Relaxed surfaces of AlNi18O38 (P-3)

Miller indices refer to the conventional cell with roughly a = 12.1 Å, c = 4.5 Å. A slab's termination, or an adsorbate's site, needn't be the most stable one. Unless it was free, the lattice is the bulk crystal's, which may come from another functional.

A (0001) slab (3 Al, 54 Ni and 114 O atoms), relaxed in r2SCAN:
171
Lattice="12.1191 0 0 -6.0596 10.4955 0 0 0 24.9103" pbc="T T F"
O 3.191 0.368 7.005
O 7.964 0.921 7.002
O 0.652 1.508 7
O 5.419 2.026 7.001
O 10.205 2.579 7.005
O 2.875 3.138 7.002
O 7.655 3.681 7.001
O 0.32 4.245 7.005
O 5.104 4.789 7.001
O -2.231 5.339 7.003
O 2.551 5.894 7.003
O 7.34 6.437 7.002
O 0 6.997 7.003
O 4.783 7.548 7.005
O -2.544 8.096 7.005
O 2.223 8.65 7.005
O -5.08 9.176 7
O -0.32 9.758 7.003
O 4.427 10.307 7
Al 0 0 7.927
Ni 4.785 0.552 7.943
Ni 9.57 1.104 7.945
Ni 2.23 1.656 7.945
Ni 7.017 2.21 7.94
Ni -0.319 2.76 7.946
Ni 4.465 3.314 7.94
Ni 9.248 3.867 7.943
Ni 1.913 4.419 7.94
Ni 6.697 4.972 7.94
Ni -0.638 5.524 7.943
Ni 4.146 6.076 7.943
Ni -3.189 6.629 7.94
Ni 1.595 7.181 7.943
Ni 6.378 7.736 7.945
Ni -0.957 8.286 7.943
Ni 3.829 8.839 7.946
Ni -3.51 9.392 7.946
Ni 1.276 9.943 7.94
O 1.625 0.188 8.877
O 6.38 0.738 8.875
O 11.144 1.314 8.877
O 3.838 1.845 8.877
O 8.602 2.402 8.877
O 1.277 2.949 8.878
O 6.06 3.498 8.876
O -1.282 4.06 8.879
O 3.509 4.601 8.875
O 8.29 5.156 8.875
O 0.955 5.706 8.878
O 5.738 6.249 8.877
O -1.596 6.816 8.878
O 3.184 7.355 8.879
O -4.144 7.915 8.878
O 0.641 8.47 8.878
O 5.41 8.994 8.877
O -1.902 9.576 8.879
O 2.867 10.127 8.878
O 3.193 0.368 11.52
O 7.963 0.921 11.517
O 0.651 1.504 11.517
O 5.419 2.026 11.517
O 10.204 2.581 11.52
O 2.875 3.139 11.517
O 7.655 3.68 11.517
O 0.321 4.245 11.518
O 5.104 4.789 11.517
O -2.231 5.339 11.519
O 2.551 5.894 11.519
O 7.34 6.436 11.517
O 0 6.997 11.518
O 4.782 7.546 11.52
O -2.544 8.095 11.518
O 2.223 8.651 11.518
O -5.083 9.18 11.517
O -0.321 9.758 11.519
O 4.432 10.307 11.517
Al 0 0 12.455
Ni 4.784 0.552 12.457
Ni 9.569 1.104 12.455
Ni 2.231 1.656 12.455
Ni 7.017 2.21 12.454
Ni -0.319 2.76 12.456
Ni 4.465 3.314 12.454
Ni 9.249 3.867 12.457
Ni 1.914 4.419 12.454
Ni 6.697 4.972 12.454
Ni -0.638 5.524 12.456
Ni 4.146 6.076 12.457
Ni -3.189 6.628 12.454
Ni 1.595 7.181 12.456
Ni 6.378 7.735 12.455
Ni -0.957 8.286 12.456
Ni 3.829 8.839 12.456
Ni -3.51 9.392 12.456
Ni 1.275 9.943 12.454
O 1.628 0.188 13.393
O 6.38 0.738 13.392
O 11.142 1.316 13.393
O 3.837 1.845 13.392
O 8.603 2.4 13.392
O 1.277 2.949 13.391
O 6.06 3.498 13.392
O -1.281 4.06 13.394
O 3.508 4.601 13.392
O 8.29 5.157 13.392
O 0.955 5.706 13.393
O 5.739 6.25 13.392
O -1.596 6.815 13.393
O 3.184 7.357 13.394
O -4.144 7.915 13.391
O 0.64 8.47 13.393
O 5.409 8.992 13.393
O -1.904 9.575 13.394
O 2.867 10.127 13.391
O 3.193 0.369 16.033
O 7.962 0.92 16.031
O 0.65 1.502 16.033
O 5.419 2.026 16.032
O 10.203 2.581 16.033
O 2.875 3.141 16.031
O 7.655 3.68 16.032
O 0.321 4.246 16.034
O 5.105 4.79 16.032
O -2.23 5.339 16.035
O 2.551 5.894 16.035
O 7.342 6.435 16.031
O 0 6.997 16.034
O 4.782 7.546 16.033
O -2.543 8.094 16.034
O 2.221 8.651 16.034
O -5.084 9.182 16.033
O -0.32 9.757 16.035
O 4.434 10.307 16.033
Al 0 0 16.984
Ni 4.783 0.553 16.97
Ni 9.57 1.103 16.965
Ni 2.23 1.656 16.965
Ni 7.016 2.209 16.967
Ni -0.319 2.76 16.966
Ni 4.465 3.315 16.967
Ni 9.249 3.866 16.97
Ni 1.914 4.42 16.968
Ni 6.698 4.971 16.967
Ni -0.637 5.524 16.971
Ni 4.146 6.077 16.97
Ni -3.189 6.628 16.968
Ni 1.594 7.182 16.971
Ni 6.379 7.736 16.965
Ni -0.957 8.285 16.971
Ni 3.829 8.84 16.966
Ni -3.51 9.392 16.966
Ni 1.275 9.943 16.968
O 1.632 0.189 17.91
O 6.38 0.738 17.907
O 11.139 1.319 17.91
O 3.836 1.845 17.906
O 8.603 2.4 17.906
O 1.277 2.947 17.906
O 6.06 3.498 17.907
O -1.28 4.059 17.908
O 3.508 4.601 17.907
O 8.29 5.156 17.907
O 0.956 5.706 17.91
O 5.739 6.251 17.906
O -1.596 6.815 17.91
O 3.185 7.358 17.908
O -4.145 7.916 17.906
O 0.64 8.47 17.91
O 5.407 8.988 17.91
O -1.905 9.575 17.908
O 2.869 10.127 17.906
